Relaxed structures: F-43m AlSb(110) on I-42d CuGaSe2(110)

3 cells of AlSb(110) on 2 of CuGaSe2(110), with [1-1-2] along [1-10]; the film is strained by +4.8% and +3.4% in the plane and −2.3% along its normal. The learned potential PET-MAD placed the film on the substrate, for up to three pairs of terminations. DFT then relaxed up to 6 Å on each side of the interface, with the rest of the substrate held and the rest of the film rigid, and the same atoms of each slab alone.

The interface (33 Al, 24 Cu, 24 Ga, 33 Sb and 48 Se atoms), relaxed in r2SCAN+rVV10:
162
Lattice="4.6083 6.4309 0 -8.9742 6.4309 0 0 0 60.48" pbc="T T F"
Se -3.401 2.473 7.451
Se -5.584 8.904 7.451
Se -7.938 5.701 7.793
Se -1.146 5.7 7.793
Cu -1.494 3.41 8.397
Ga -5.898 6.819 8.371
Ga 0.893 6.819 8.371
Cu -3.676 9.841 8.397
Cu -6.474 9.459 9.593
Cu 0.317 9.459 9.593
Se 0.098 2.423 9.806
Se -4.485 5.522 9.801
Se 2.306 5.522 9.801
Ga -2.25 6.434 9.79
Ga 4.541 6.435 9.79
Se -2.085 8.853 9.806
Cu -5.586 6.423 11.746
Cu 1.205 6.423 11.746
Se -5.537 8.832 11.737
Se 1.254 8.832 11.737
Ga -1.067 3.226 11.761
Se -7.863 5.647 11.781
Se -1.071 5.647 11.781
Ga -3.25 9.657 11.761
Cu 0 0 13.74
Ga -4.487 3.215 13.74
Ga 2.304 3.215 13.74
Se -4.448 5.639 13.725
Se 2.343 5.639 13.725
Cu -2.183 6.431 13.74
Se 0.021 2.399 13.755
Se -2.161 8.83 13.755
Se -3.356 2.424 15.733
Cu -1.091 3.215 15.718
Se -1.07 5.615 15.702
Ga -5.579 6.431 15.718
Ga 1.213 6.431 15.718
Se -5.539 8.855 15.733
Cu -3.274 9.646 15.718
Se -3.253 12.045 15.702
Ga 0 0 17.696
Se 0.039 2.424 17.68
Cu -4.487 3.215 17.696
Cu 2.304 3.215 17.696
Se -4.466 5.615 17.711
Se 2.326 5.615 17.711
Ga -2.183 6.431 17.696
Se -2.144 8.855 17.68
Ga -1.091 3.215 19.673
Se -7.843 5.639 19.689
Se -1.052 5.639 19.689
Cu -5.579 6.431 19.673
Cu 1.213 6.431 19.673
Se -5.557 8.83 19.658
Se 1.234 8.83 19.658
Ga -3.274 9.646 19.673
Se -4.448 5.639 21.636
Se 2.343 5.639 21.636
Cu 0 0 21.651
Se 0.021 2.399 21.667
Ga -4.487 3.215 21.651
Ga 2.304 3.215 21.651
Cu -2.183 6.431 21.651
Se -2.161 8.83 21.667
Se -3.356 2.424 23.645
Cu -1.091 3.215 23.629
Se -1.07 5.615 23.614
Ga -5.579 6.431 23.629
Ga 1.213 6.431 23.629
Se -5.539 8.855 23.645
Cu -3.274 9.646 23.629
Se -3.253 12.045 23.614
Se -2.107 8.919 25.539
Ga 0.025 0.048 25.63
Se 0.003 2.463 25.581
Cu -4.433 3.236 25.65
Cu 2.253 3.237 25.561
Se -4.438 5.632 25.644
Se 2.345 5.62 25.634
Ga -2.174 6.493 25.579
Ga -3.409 9.775 27.394
Se -5.61 8.803 27.493
Ga -1.073 3.258 27.605
Se -1.055 5.7 27.587
Se 1.267 8.782 27.6
Se -7.8 5.756 27.656
Cu -5.395 6.399 27.746
Cu 1.266 6.393 27.651
Cu -2.766 6.614 28.976
Se -2.426 8.957 29.368
Se 0.086 2.672 29.608
Se 2.506 5.614 29.576
Ga -0.014 9.369 29.584
Ga -6.457 9.59 29.645
Cu 0.155 0.222 29.802
Se -4.595 5.391 29.812
Al -7.154 6.269 31.527
Al -3.03 6.811 31.473
Sb -5.326 8.269 31.719
Al 1.876 6.381 31.794
Sb -0.327 7.888 31.757
Sb -0.41 1.11 32.416
Sb -2.905 4.993 33.578
Al -0.679 3.417 33.677
Sb -2.686 11.175 33.74
Al -0.426 9.694 33.76
Sb 1.64 4.768 33.863
Al -5.048 9.784 33.851
Sb -0.643 1.632 35.799
Al -7.34 6.481 35.811
Al -2.822 6.508 35.826
Al 1.692 6.524 35.882
Sb -5.07 8.045 35.878
Sb -0.537 8.063 35.879
Al -0.602 3.291 37.975
Sb -2.854 4.851 37.977
Sb 1.673 4.852 37.977
Al -5.049 9.722 37.975
Al -0.521 9.722 37.975
Sb -2.773 11.282 37.977
Sb -0.631 1.636 40.106
Al -7.353 6.507 40.105
Al -2.826 6.507 40.105
Al 1.702 6.507 40.105
Sb -5.078 8.067 40.106
Sb -0.55 8.067 40.106
Al -0.602 3.291 42.235
Sb -2.854 4.851 42.236
Sb 1.673 4.852 42.236
Al -5.049 9.722 42.235
Al -0.521 9.722 42.235
Sb -2.773 11.282 42.236
Sb -0.631 1.636 44.366
Al -7.353 6.507 44.365
Al -2.826 6.507 44.365
Al 1.702 6.507 44.365
Sb -5.078 8.067 44.366
Sb -0.55 8.067 44.366
Al -0.602 3.291 46.495
Sb -2.854 4.851 46.496
Sb 1.673 4.852 46.496
Al -5.049 9.722 46.495
Al -0.521 9.722 46.495
Sb -2.773 11.282 46.496
Sb -0.632 1.653 48.626
Al -7.354 6.516 48.624
Al -2.827 6.516 48.624
Al 1.701 6.516 48.624
Sb -5.079 8.084 48.626
Sb -0.552 8.084 48.626
Sb -2.861 4.806 50.74
Sb 1.667 4.806 50.74
Sb -2.78 11.237 50.74
Al -0.607 3.261 50.812
Al -5.054 9.692 50.812
Al -0.526 9.692 50.812
Al -7.361 6.956 52.285
Al -2.833 6.956 52.285
Al 1.694 6.956 52.285
Sb -0.646 1.762 53.034
Sb -5.093 8.193 53.034
Sb -0.566 8.193 53.034

The strained slab of F-43m AlSb(110) alone (33 Al and 33 Sb atoms), relaxed in r2SCAN+rVV10:
66
Lattice="4.6083 6.4309 0 -8.9742 6.4309 0 0 0 35.84" pbc="T T F"
Sb -0.7 1.895 7.11
Sb -5.146 8.326 7.11
Sb -0.619 8.326 7.109
Al -7.415 7.083 7.861
Al -2.887 7.083 7.861
Al 1.64 7.083 7.861
Al -0.665 3.384 9.344
Al -5.112 9.815 9.344
Al -0.585 9.815 9.344
Sb -2.918 4.932 9.411
Sb 1.609 4.932 9.411
Sb -2.838 11.363 9.411
Sb -0.689 1.784 11.524
Al -7.413 6.638 11.536
Al -2.886 6.638 11.536
Al 1.642 6.638 11.536
Sb -5.135 8.214 11.524
Sb -0.608 8.214 11.524
Al -0.664 3.424 13.66
Sb -2.916 4.984 13.661
Sb 1.612 4.984 13.661
Al -5.11 9.855 13.66
Al -0.583 9.855 13.66
Sb -2.835 11.415 13.661
Sb -0.692 1.769 15.791
Al -7.414 6.639 15.79
Al -2.887 6.639 15.79
Al 1.641 6.639 15.79
Sb -5.139 8.2 15.791
Sb -0.611 8.2 15.791
Al -0.664 3.424 17.92
Sb -2.916 4.984 17.921
Sb 1.612 4.984 17.921
Al -5.11 9.855 17.92
Al -0.583 9.855 17.92
Sb -2.835 11.415 17.921
Al -7.414 6.639 20.049
Al -2.887 6.639 20.049
Al 1.641 6.639 20.049
Sb -0.692 1.769 20.05
Sb -5.139 8.2 20.05
Sb -0.611 8.2 20.05
Al -0.664 3.424 22.179
Sb -2.916 4.984 22.18
Sb 1.612 4.984 22.18
Al -5.11 9.855 22.179
Al -0.583 9.855 22.179
Sb -2.835 11.415 22.18
Sb -0.694 1.786 24.311
Al -7.416 6.648 24.308
Al -2.888 6.648 24.308
Al 1.639 6.648 24.308
Sb -5.14 8.217 24.311
Sb -0.613 8.217 24.311
Sb -2.922 4.939 26.424
Sb 1.605 4.939 26.424
Sb -2.841 11.369 26.424
Al -0.668 3.394 26.497
Al -5.115 9.825 26.497
Al -0.587 9.825 26.497
Al -7.422 7.088 27.97
Al -2.895 7.088 27.97
Al 1.633 7.088 27.97
Sb -0.708 1.895 28.719
Sb -5.154 8.326 28.719
Sb -0.627 8.326 28.719
